Relaxed crystal structures

LaV2Cu2 (I4/mmm), relaxed in r2SCAN:
{"group": "I4/mmm", "cell": {"a": 3.876, "c": 26.166}, "sites": [["La", "4e", 0, 0, 0.0744], ["V", "8g", 0, 0.5, 0.1811], ["Cu", "4e", 0, 0, 0.2501], ["Cu", "4e", 0, 0, 0.384]]}

LaV2Cu2 (P-3m1), relaxed in r2SCAN:
{"group": "P-3m1", "cell": {"a": 4.266, "c": 17.312}, "sites": [["La", "1a", 0, 0, 0], ["La", "2c", 0, 0, 0.2251], ["Cu", "2d", "1/3", "2/3", 0.112], ["Cu", "2d", "2/3", "1/3", 0.1108], ["Cu", "2d", "1/3", "2/3", 0.3383], ["V", "2d", "2/3", "1/3", 0.375], ["V", "2c", 0, 0, 0.4258], ["V", "2d", "1/3", "2/3", 0.48]]}

LaV2Cu2 (P3m1), relaxed in r2SCAN:
{"group": "P3m1", "cell": {"a": 4.251, "c": 17.359}, "sites": [["La", "1a", 0, 0, 0], ["La", "1a", 0, 0, 0.2248], ["La", "1a", 0, 0, 0.7752], ["Cu", "1b", "1/3", "2/3", 0.1134], ["Cu", "1c", "2/3", "1/3", 0.1112], ["Cu", "1b", "1/3", "2/3", 0.8891], ["Cu", "1c", "2/3", "1/3", 0.8867], ["Cu", "1b", "1/3", "2/3", 0.3286], ["Cu", "1c", "2/3", "1/3", 0.3614], ["V", "1a", 0, 0, 0.4138], ["V", "1b", "1/3", "2/3", 0.4675], ["V", "1c", "2/3", "1/3", 0.511], ["V", "1a", 0, 0, 0.5684], ["V", "1b", "1/3", "2/3", 0.6135], ["V", "1c", "2/3", "1/3", 0.6533]]}

LaV2Cu2 (Pmmm), relaxed in r2SCAN:
{"group": "Pmmm", "cell": {"a": 4.326, "b": 4.153, "c": 15.395}, "sites": [["La", "1a", 0, 0, 0], ["La", "2s", 0.5, 0, 0.2329], ["Cu", "2t", 0.5, 0.5, 0.0786], ["Cu", "2r", 0, 0.5, 0.155], ["Cu", "2r", 0, 0.5, 0.3125], ["V", "2q", 0, 0, 0.4069], ["V", "2t", 0.5, 0.5, 0.4071], ["V", "1g", 0, 0.5, 0.5], ["V", "1d", 0.5, 0, 0.5]]}

LaCu2 (I41/amd), relaxed in r2SCAN:
{"group": "I4_1/amd", "origin": 1, "cell": {"a": 4.026, "c": 15.433}, "sites": [["La", "4a", 0, 0, 0], ["Cu", "8e", 0, 0, 0.4188]]}

LaV2Cu2 (P-3m1), relaxed in r2SCAN:
{"group": "P-3m1", "cell": {"a": 4.268, "c": 68.13}, "sites": [["La", "2c", 0, 0, 0.0286], ["La", "2c", 0, 0, 0.0859], ["La", "2c", 0, 0, 0.1431], ["La", "2c", 0, 0, 0.2004], ["La", "2c", 0, 0, 0.2576], ["La", "2c", 0, 0, 0.3149], ["Cu", "2d", "1/3", "2/3", 0], ["Cu", "2d", "1/3", "2/3", 0.0573], ["Cu", "2d", "2/3", "1/3", 0.0573], ["Cu", "2d", "1/3", "2/3", 0.1145], ["Cu", "2d", "2/3", "1/3", 0.1145], ["Cu", "2d", "1/3", "2/3", 0.1717], ["Cu", "2d", "2/3", "1/3", 0.1717], ["Cu", "2d", "1/3", "2/3", 0.2291], ["Cu", "2d", "2/3", "1/3", 0.2291], ["Cu", "2d", "1/3", "2/3", 0.2861], ["Cu", "2d", "2/3", "1/3", 0.2858], ["Cu", "2d", "1/3", "2/3", 0.3434], ["V", "2d", "2/3", "1/3", 0.354], ["V", "2c", 0, 0, 0.3644], ["V", "2d", "1/3", "2/3", 0.3793], ["V", "2d", "2/3", "1/3", 0.3907], ["V", "2c", 0, 0, 0.4032], ["V", "2d", "1/3", "2/3", 0.4173], ["V", "2d", "2/3", "1/3", 0.4296], ["V", "2c", 0, 0, 0.4419], ["V", "2d", "1/3", "2/3", 0.4557], ["V", "2d", "2/3", "1/3", 0.4677], ["V", "2c", 0, 0, 0.4806], ["V", "2d", "1/3", "2/3", 0.4942]]}

LaV2Cu2 (R-3m), relaxed in r2SCAN:
{"group": "R-3m", "cell": {"a": 4.24, "c": 138.521}, "sites": [["La", "6c", 0, 0, 0.071], ["La", "6c", 0, 0, 0.0994], ["La", "6c", 0, 0, 0.128], ["La", "6c", 0, 0, 0.1555], ["V", "6c", 0, 0, 0.0094], ["V", "6c", 0, 0, 0.0284], ["V", "6c", 0, 0, 0.0471], ["V", "6c", 0, 0, 0.2929], ["V", "6c", 0, 0, 0.3112], ["V", "6c", 0, 0, 0.3303], ["V", "6c", 0, 0, 0.3493], ["V", "6c", 0, 0, 0.3681], ["Cu", "6c", 0, 0, 0.1911], ["Cu", "6c", 0, 0, 0.2197], ["Cu", "6c", 0, 0, 0.2483], ["Cu", "6c", 0, 0, 0.2754], ["Cu", "6c", 0, 0, 0.387], ["Cu", "6c", 0, 0, 0.4187], ["Cu", "6c", 0, 0, 0.447], ["Cu", "6c", 0, 0, 0.4755]]}
